Relaxed structures from a DFT study of one impact of a neutral 66 eV Ar atom on graphite(0001); incident along the normal, on a line that passes 0.70 Å from C at the top and 0.72 Å from C at the top

They can include metastable forms, forms that only their symmetry keeps from distorting, and reference structures, such as a clean host or a free molecule. Many lattices were held, and may come from another functional. Learned potentials proposed many of the starting structures, and made any amorphous part.

A slab after an impact (1 Ar and 186 C atoms), relaxed in r2SCAN with the first 62 atoms held:
187
Lattice="-8.5915 -10.6292 0 13.501 -2.1258 0 0 0 20.7" pbc="T T F"
C -2.455 -11.338 2
C 0 -11.338 2
C 2.455 -11.338 2
C 4.909 -11.338 2
C -6.137 -10.629 2
C -3.682 -10.629 2
C -1.227 -10.629 2
C 1.227 -10.629 2
C 3.682 -10.629 2
C 6.137 -10.629 2
C -6.137 -9.212 2
C -3.682 -9.212 2
C -1.227 -9.212 2
C 1.227 -9.212 2
C 3.682 -9.212 2
C 6.137 -9.212 2
C -4.909 -8.503 2
C -2.455 -8.503 2
C 0 -8.503 2
C 2.455 -8.503 2
C 4.909 -8.503 2
C 7.364 -8.503 2
C -4.909 -7.086 2
C -2.455 -7.086 2
C 0 -7.086 2
C 2.455 -7.086 2
C 4.909 -7.086 2
C 7.364 -7.086 2
C -3.682 -6.378 2
C -1.227 -6.378 2
C 1.227 -6.378 2
C 3.682 -6.378 2
C 6.137 -6.378 2
C 8.592 -6.378 2
C -3.682 -4.96 2
C -1.227 -4.96 2
C 1.227 -4.96 2
C 3.682 -4.96 2
C 6.137 -4.96 2
C 8.592 -4.96 2
C 11.046 -4.96 2
C -2.455 -4.252 2
C 0 -4.252 2
C 2.455 -4.252 2
C 4.909 -4.252 2
C 7.364 -4.252 2
C 9.819 -4.252 2
C 0 -2.834 2
C 2.455 -2.834 2
C 4.91 -2.834 2
C 7.364 -2.834 2
C 9.819 -2.834 2
C 12.274 -2.834 2
C -1.227 -2.126 2
C 1.227 -2.126 2
C 3.682 -2.126 2
C 6.137 -2.126 2
C 8.592 -2.126 2
C 11.046 -2.126 2
C 1.227 -0.709 2
C 3.682 -0.709 2
C 0 0 2
C 1.184 -12.08 5.707
C 3.638 -12.08 5.707
C -6.18 -10.663 5.707
C -3.726 -10.663 5.707
C -1.271 -10.663 5.707
C 1.184 -10.663 5.707
C 3.638 -10.663 5.708
C 6.093 -10.663 5.707
C -7.408 -9.954 5.708
C -4.953 -9.953 5.707
C -2.498 -9.955 5.707
C -0.043 -9.954 5.706
C 2.411 -9.954 5.707
C 4.866 -9.954 5.707
C -4.953 -8.536 5.707
C -2.498 -8.537 5.707
C -0.044 -8.537 5.707
C 2.411 -8.537 5.707
C 4.866 -8.537 5.706
C 7.321 -8.537 5.706
C -6.181 -7.828 5.707
C -3.726 -7.828 5.705
C -1.271 -7.828 5.706
C 1.184 -7.828 5.707
C 3.639 -7.828 5.707
C 6.093 -7.828 5.707
C 8.548 -7.828 5.705
C -3.726 -6.411 5.705
C -1.271 -6.411 5.707
C 1.184 -6.411 5.707
C 3.638 -6.411 5.707
C 6.093 -6.411 5.708
C 8.548 -6.411 5.707
C -2.498 -5.702 5.706
C -0.044 -5.702 5.705
C 2.411 -5.703 5.706
C 4.866 -5.702 5.707
C 7.32 -5.703 5.707
C 9.775 -5.702 5.707
C -2.498 -4.285 5.707
C -0.044 -4.285 5.707
C 2.411 -4.285 5.706
C 4.866 -4.285 5.707
C 7.321 -4.285 5.707
C 9.775 -4.285 5.707
C -1.271 -3.576 5.707
C 1.184 -3.577 5.706
C 3.639 -3.577 5.706
C 6.093 -3.577 5.706
C 8.548 -3.577 5.706
C 11.003 -3.577 5.707
C -1.271 -2.159 5.707
C 1.183 -2.159 5.707
C 3.638 -2.159 5.707
C 6.093 -2.16 5.707
C 8.548 -2.159 5.707
C 11.003 -2.159 5.708
C 13.457 -2.159 5.708
C -0.044 -1.451 5.707
C 2.411 -1.451 5.707
C 4.866 -1.451 5.706
C 7.32 -1.451 5.706
Ar -4.767 -6.93 9.263
C -2.56 -11.346 15.574
C -0.106 -11.346 15.575
C 2.35 -11.346 15.576
C 4.804 -11.347 15.576
C -6.243 -10.636 15.575
C -3.787 -10.636 15.574
C -1.333 -10.636 15.575
C 1.122 -10.638 15.575
C 3.577 -10.637 15.575
C 6.031 -10.638 15.575
C -6.242 -9.22 15.576
C -3.788 -9.219 15.575
C -1.333 -9.219 15.574
C 1.121 -9.22 15.574
C 3.576 -9.22 15.575
C 6.031 -9.22 15.576
C -5.016 -8.51 15.576
C -2.561 -8.511 15.575
C -0.106 -8.51 15.576
C 2.348 -8.511 15.575
C 4.804 -8.512 15.574
C 7.258 -8.51 15.576
C -5.015 -7.093 15.575
C -2.56 -7.094 15.575
C -0.105 -7.093 15.577
C 2.349 -7.094 15.574
C 4.803 -7.094 15.574
C 7.259 -7.093 15.575
C -3.787 -6.385 15.574
C -1.332 -6.384 15.574
C 1.122 -6.383 15.575
C 3.576 -6.385 15.574
C 6.03 -6.386 15.575
C 8.486 -6.385 15.574
C -3.787 -4.968 15.575
C -1.333 -4.967 15.575
C 1.123 -4.966 15.575
C 3.577 -4.968 15.575
C 6.032 -4.969 15.574
C 8.486 -4.968 15.575
C 10.941 -4.968 15.576
C -2.56 -4.259 15.575
C -0.106 -4.259 15.575
C 2.35 -4.259 15.576
C 4.804 -4.259 15.575
C 7.258 -4.259 15.574
C 9.714 -4.26 15.574
C -0.105 -2.842 15.575
C 2.35 -2.842 15.574
C 4.804 -2.842 15.575
C 7.258 -2.842 15.572
C 9.713 -2.843 15.574
C 12.168 -2.843 15.576
C -1.333 -2.134 15.577
C 1.122 -2.134 15.575
C 3.576 -2.133 15.575
C 6.03 -2.134 15.573
C 8.486 -2.134 15.574
C 10.941 -2.134 15.575
C 13.395 -2.135 15.575
C 1.122 -0.717 15.575
C 3.576 -0.715 15.575

A slab after an impact (186 C atoms), relaxed in PBEsol with the first 62 atoms held:
186
Lattice="-8.5915 -10.6292 0 13.501 -2.1258 0 0 0 20.7" pbc="T T F"
C -2.455 -11.338 2
C 0 -11.338 2
C 2.455 -11.338 2
C 4.909 -11.338 2
C -6.137 -10.629 2
C -3.682 -10.629 2
C -1.227 -10.629 2
C 1.227 -10.629 2
C 3.682 -10.629 2
C 6.137 -10.629 2
C -6.137 -9.212 2
C -3.682 -9.212 2
C -1.227 -9.212 2
C 1.227 -9.212 2
C 3.682 -9.212 2
C 6.137 -9.212 2
C -4.909 -8.503 2
C -2.455 -8.503 2
C 0 -8.503 2
C 2.455 -8.503 2
C 4.909 -8.503 2
C 7.364 -8.503 2
C -4.909 -7.086 2
C -2.455 -7.086 2
C 0 -7.086 2
C 2.455 -7.086 2
C 4.909 -7.086 2
C 7.364 -7.086 2
C -3.682 -6.378 2
C -1.227 -6.378 2
C 1.227 -6.378 2
C 3.682 -6.378 2
C 6.137 -6.378 2
C 8.592 -6.378 2
C -3.682 -4.96 2
C -1.227 -4.96 2
C 1.227 -4.96 2
C 3.682 -4.96 2
C 6.137 -4.96 2
C 8.592 -4.96 2
C 11.046 -4.96 2
C -2.455 -4.252 2
C 0 -4.252 2
C 2.455 -4.252 2
C 4.909 -4.252 2
C 7.364 -4.252 2
C 9.819 -4.252 2
C 0 -2.834 2
C 2.455 -2.834 2
C 4.91 -2.834 2
C 7.364 -2.834 2
C 9.819 -2.834 2
C 12.274 -2.834 2
C -1.227 -2.126 2
C 1.227 -2.126 2
C 3.682 -2.126 2
C 6.137 -2.126 2
C 8.592 -2.126 2
C 11.046 -2.126 2
C 1.227 -0.709 2
C 3.682 -0.709 2
C 0 0 2
C 1.2 -12.064 5.765
C 3.654 -12.063 5.766
C -6.164 -10.646 5.765
C -3.71 -10.646 5.765
C -1.255 -10.646 5.765
C 1.199 -10.647 5.765
C 3.654 -10.646 5.766
C 6.109 -10.647 5.766
C -7.391 -9.938 5.766
C -4.937 -9.937 5.765
C -2.482 -9.937 5.764
C -0.028 -9.937 5.764
C 2.426 -9.938 5.765
C 4.882 -9.938 5.766
C -4.937 -8.52 5.764
C -2.483 -8.52 5.764
C -0.028 -8.52 5.763
C 2.428 -8.52 5.765
C 4.882 -8.521 5.766
C 7.336 -8.521 5.765
C -6.165 -7.812 5.765
C -3.71 -7.811 5.764
C -1.255 -7.811 5.763
C 1.2 -7.812 5.764
C 3.655 -7.812 5.766
C 6.109 -7.812 5.766
C 8.563 -7.812 5.764
C -3.71 -6.394 5.763
C -1.254 -6.394 5.763
C 1.2 -6.395 5.764
C 3.655 -6.394 5.764
C 6.109 -6.395 5.766
C 8.564 -6.395 5.764
C -2.482 -5.686 5.763
C -0.027 -5.686 5.764
C 2.427 -5.686 5.765
C 4.882 -5.685 5.765
C 7.337 -5.687 5.765
C 9.791 -5.686 5.765
C -2.483 -4.269 5.764
C -0.028 -4.269 5.764
C 2.427 -4.269 5.764
C 4.882 -4.268 5.766
C 7.336 -4.269 5.763
C 9.791 -4.269 5.765
C -1.255 -3.56 5.764
C 1.2 -3.561 5.764
C 3.654 -3.56 5.764
C 6.109 -3.56 5.765
C 8.563 -3.561 5.764
C 11.019 -3.56 5.765
C -1.255 -2.143 5.765
C 1.199 -2.143 5.765
C 3.654 -2.143 5.765
C 6.109 -2.143 5.764
C 8.564 -2.143 5.764
C 11.019 -2.143 5.766
C 13.473 -2.142 5.766
C -0.028 -1.433 5.766
C 2.427 -1.434 5.765
C 4.881 -1.434 5.764
C 7.336 -1.434 5.764
C 5.668 -9.262 12.816
C 6.299 -8.91 13.924
C 7.525 -8.358 14.428
C 5.014 -8.335 14.366
C 5.032 -6.941 14.543
C 3.892 -9.131 14.632
C 7.509 -6.959 14.585
C 6.273 -6.248 14.571
C -4.85 -7.009 14.68
C 4.044 -10.572 14.798
C 1.389 -9.142 14.841
C -4.986 -8.449 14.806
C 2.623 -8.443 14.765
C 2.599 -7.024 14.801
C -3.594 -6.316 14.816
C 3.812 -6.281 14.769
C 8.731 -6.276 14.784
C -3.565 -4.893 14.842
C 6.28 -4.853 14.753
C 7.515 -4.147 14.836
C 2.729 -11.255 14.881
C 5.292 -11.328 14.914
C -2.317 -11.248 14.927
C 0.189 -11.25 14.899
C -3.579 -10.55 14.936
C -1.075 -10.552 14.899
C 1.45 -10.559 14.863
C -6.239 -9.204 14.89
C -3.668 -9.139 14.875
C -1.128 -9.138 14.885
C -2.398 -8.444 14.872
C 0.128 -8.447 14.876
C -2.365 -7.025 14.882
C 0.121 -7.032 14.901
C -1.12 -6.33 14.925
C 1.357 -6.327 14.897
C 3.82 -4.877 14.882
C 8.741 -4.859 14.857
C -2.329 -4.191 14.941
C 5.047 -4.161 14.858
C 9.974 -4.161 14.941
C 5.05 -2.749 14.941
C 7.519 -2.735 14.899
C 9.993 -2.742 14.948
C 6.28 -2.035 14.923
C 8.762 -2.036 14.918
C -8.398 -10.586 15.04
C -6.043 -10.587 15.008
C -1.109 -4.914 14.968
C 1.36 -4.915 14.978
C 11.189 -4.895 14.982
C 0.125 -4.215 15.02
C 2.59 -4.197 14.985
C 2.6 -2.793 15.043
C 12.448 -2.77 15.029
C -1.078 -2.069 15.043
C 3.814 -2.06 15.01
C 11.243 -2.041 14.964
C 3.798 -0.641 14.997
C 0.13 -2.805 15.068
C 1.365 -2.111 15.086
C 1.371 -0.725 15.076

A slab after an impact (186 C atoms), relaxed in RPBE with the first 62 atoms held:
186
Lattice="-8.5915 -10.6292 0 13.501 -2.1258 0 0 0 20.7" pbc="T T F"
C -2.455 -11.338 2
C 0 -11.338 2
C 2.455 -11.338 2
C 4.909 -11.338 2
C -6.137 -10.629 2
C -3.682 -10.629 2
C -1.227 -10.629 2
C 1.227 -10.629 2
C 3.682 -10.629 2
C 6.137 -10.629 2
C -6.137 -9.212 2
C -3.682 -9.212 2
C -1.227 -9.212 2
C 1.227 -9.212 2
C 3.682 -9.212 2
C 6.137 -9.212 2
C -4.909 -8.503 2
C -2.455 -8.503 2
C 0 -8.503 2
C 2.455 -8.503 2
C 4.909 -8.503 2
C 7.364 -8.503 2
C -4.909 -7.086 2
C -2.455 -7.086 2
C 0 -7.086 2
C 2.455 -7.086 2
C 4.909 -7.086 2
C 7.364 -7.086 2
C -3.682 -6.378 2
C -1.227 -6.378 2
C 1.227 -6.378 2
C 3.682 -6.378 2
C 6.137 -6.378 2
C 8.592 -6.378 2
C -3.682 -4.96 2
C -1.227 -4.96 2
C 1.227 -4.96 2
C 3.682 -4.96 2
C 6.137 -4.96 2
C 8.592 -4.96 2
C 11.046 -4.96 2
C -2.455 -4.252 2
C 0 -4.252 2
C 2.455 -4.252 2
C 4.909 -4.252 2
C 7.364 -4.252 2
C 9.819 -4.252 2
C 0 -2.834 2
C 2.455 -2.834 2
C 4.91 -2.834 2
C 7.364 -2.834 2
C 9.819 -2.834 2
C 12.274 -2.834 2
C -1.227 -2.126 2
C 1.227 -2.126 2
C 3.682 -2.126 2
C 6.137 -2.126 2
C 8.592 -2.126 2
C 11.046 -2.126 2
C 1.227 -0.709 2
C 3.682 -0.709 2
C 0 0 2
C 4.941 -12.704 6.564
C 3.711 -11.998 6.59
C 3.714 -10.581 6.619
C -7.327 -9.87 6.636
C 1.246 -3.502 6.644
C 1.256 -2.081 6.597
C 0.03 -1.37 6.574
C -6.102 -10.581 6.699
C 6.175 -10.576 6.747
C 2.48 -9.878 6.671
C 4.942 -9.867 6.697
C 2.48 -8.461 6.697
C 3.706 -7.751 6.731
C 1.247 -6.34 6.749
C 2.477 -5.629 6.686
C 2.476 -4.214 6.659
C -1.201 -2.078 6.68
C 11.07 -2.08 6.679
C 2.49 -1.374 6.669
C 1.255 -12.002 6.799
C 1.253 -10.584 6.768
C -4.877 -9.876 6.848
C 4.942 -8.451 6.791
C 1.248 -7.756 6.78
C 3.704 -6.336 6.766
C 0.025 -4.206 6.784
C -1.202 -3.487 6.843
C 3.701 -3.507 6.767
C 11.074 -3.497 6.752
C 3.708 -2.081 6.81
C 0.027 -9.88 6.908
C 0.026 -8.463 6.925
C 0.029 -5.627 6.881
C -3.655 -10.585 6.951
C -1.198 -10.593 7.026
C -4.878 -8.464 6.992
C -6.111 -7.751 6.962
C 6.159 -7.744 7.003
C 4.916 -5.625 6.964
C 4.89 -4.228 6.978
C 9.859 -4.201 6.996
C 8.637 -2.086 7.012
C 4.931 -1.373 6.973
C -2.426 -9.882 7.057
C 7.383 -8.459 7.113
C -1.186 -7.746 7.14
C 8.665 -3.479 7.115
C 7.387 -1.379 7.106
C -2.43 -8.47 7.177
C -3.658 -7.796 7.227
C -1.161 -6.341 7.16
C 6.158 -6.328 7.151
C 9.87 -5.612 7.237
C -2.409 -4.155 7.16
C 6.152 -2.063 7.16
C 8.587 -7.752 7.347
C 7.384 -5.646 7.346
C 8.617 -6.342 7.38
C 6.073 -3.501 7.391
C -2.339 -5.561 7.538
C 7.449 -4.186 7.507
C -3.703 -6.394 7.599
C -2.973 -5.929 8.845
C 6.706 -3.784 8.763
C 4.612 -12.655 12.779
C 2.377 -11.564 12.784
C -0.086 -11.497 12.802
C -2.56 -11.449 12.804
C 3.707 -11.097 12.776
C -1.307 -10.768 12.803
C 1.171 -10.818 12.79
C -3.793 -10.703 12.8
C -6.34 -10.47 12.785
C 3.781 -9.643 12.777
C 6.329 -9.584 12.799
C 1.233 -9.41 12.785
C -3.73 -9.296 12.81
C -1.253 -9.346 12.804
C -6.266 -9.016 12.794
C 5.035 -8.914 12.786
C 2.522 -8.8 12.778
C 0 -8.665 12.796
C 7.394 -8.666 12.825
C -2.474 -8.616 12.816
C -4.936 -8.549 12.812
C 4.93 -7.386 12.792
C 2.485 -7.338 12.777
C 7.332 -7.251 12.834
C -4.845 -7.153 12.834
C -2.432 -7.201 12.833
C 0.015 -7.243 12.798
C 1.255 -6.563 12.784
C 3.696 -6.611 12.779
C 6.091 -6.574 12.815
C -3.647 -6.471 12.847
C -1.208 -6.504 12.82
C 8.549 -6.527 12.85
C -1.233 -5.077 12.82
C 1.21 -5.108 12.782
C 3.63 -5.13 12.783
C 6.047 -5.121 12.818
C 8.505 -5.118 12.844
C 10.984 -5.083 12.826
C -2.474 -4.366 12.838
C -0.015 -4.363 12.797
C 2.402 -4.354 12.777
C 4.822 -4.377 12.799
C 7.265 -4.408 12.833
C 9.725 -4.42 12.832
C 7.24 -2.98 12.823
C 9.679 -3.013 12.817
C -0.059 -2.91 12.791
C 2.337 -2.873 12.777
C 4.778 -2.922 12.798
C 12.139 -2.944 12.791
C 8.463 -2.283 12.817
C 10.877 -2.331 12.796
C -1.3 -2.233 12.801
C 6.017 -2.241 12.809
C 1.103 -2.098 12.779
C 3.548 -2.146 12.786
C 3.511 -0.684 12.789
C 0.997 -0.57 12.778
C -3.693 -5.064 12.852
